Relaxed surfaces of NiMo13S26 (R3)

Miller indices refer to the conventional cell with roughly a = 11.2 Å, c = 18.1 Å. A slab's termination, or an adsorbate's site, needn't be the most stable one. Unless it was free, the lattice is the bulk crystal's, which may come from another functional.

A (0001) slab (26 Mo, 2 Ni and 52 S atoms), relaxed in r2SCAN+rVV10 with the first 40 atoms held:
80
Lattice="11.4673 0 0 -5.7336 9.931 0 0 0 24.9872" pbc="T T F"
S 0 0 10.397
S 8.377 0.768 10.407
S 5.287 1.535 10.4
S 2.21 2.292 10.407
S -0.885 3.056 10.411
S 7.494 3.811 10.4
S 4.42 4.585 10.4
S 6.614 6.87 10.407
S 3.53 7.637 10.411
S -2.645 9.169 10.411
S 1.371 5.301 10.45
S -1.829 6.093 10.45
S 0.458 8.468 10.45
Ni 0 6.621 11.449
S 1.765 0.506 13.538
S 10.146 1.276 13.538
S 0.882 3.563 13.544
S -2.203 4.326 13.544
S 3.089 5.86 13.544
S -3.088 7.386 13.544
S 5.289 8.149 13.538
S 2.207 8.913 13.544
S -0.885 9.676 13.544
S 7.045 2.045 13.563
S 3.982 2.808 13.563
S 6.174 5.078 13.563
S 0 6.621 13.564
Mo 6.608 0.243 15.098
Mo 3.53 1.007 15.095
Mo 0.446 1.78 15.094
Mo 8.83 2.553 15.095
Mo 5.734 3.31 15.122
Mo 2.64 4.087 15.098
Mo -0.444 4.824 15.104
Mo 7.953 5.601 15.098
Mo 4.841 6.371 15.095
Mo 1.778 7.135 15.104
Mo -1.334 7.904 15.104
Mo -4.415 8.654 15.094
Mo 3.969 9.427 15.094
S 0 0 7.301
S 8.381 0.762 7.296
S 5.288 1.528 7.292
S 2.203 2.292 7.296
S -0.882 3.053 7.296
S 7.5 3.816 7.292
S 4.413 4.587 7.292
S 1.312 5.357 7.317
S -1.751 6.116 7.317
S 6.617 6.877 7.296
S 3.53 7.641 7.296
S 0.438 8.389 7.317
S -2.648 9.168 7.296
Mo 7.053 2.034 8.847
Mo 3.968 2.806 8.847
Mo -2.204 4.316 8.848
Mo 6.18 5.091 8.847
Mo 3.098 5.864 8.848
Mo -0.894 9.681 8.848
Mo 1.767 0.511 8.853
Mo 10.142 1.275 8.853
Mo 0.875 3.555 8.851
Mo 0 6.621 8.875
Mo -3.092 7.396 8.851
Mo 5.293 8.146 8.853
Mo 2.217 8.911 8.851
S 1.761 0.501 16.646
S 10.153 1.275 16.646
S 0 6.621 16.643
S 5.287 8.155 16.646
S 7.102 1.993 16.713
S 3.909 2.784 16.713
S 0.881 3.561 16.652
S -2.205 4.326 16.657
S 6.19 5.154 16.713
S 3.089 5.858 16.657
S -3.09 7.388 16.652
S 2.21 8.913 16.652
S -0.885 9.677 16.657
Ni 5.734 3.31 17.627
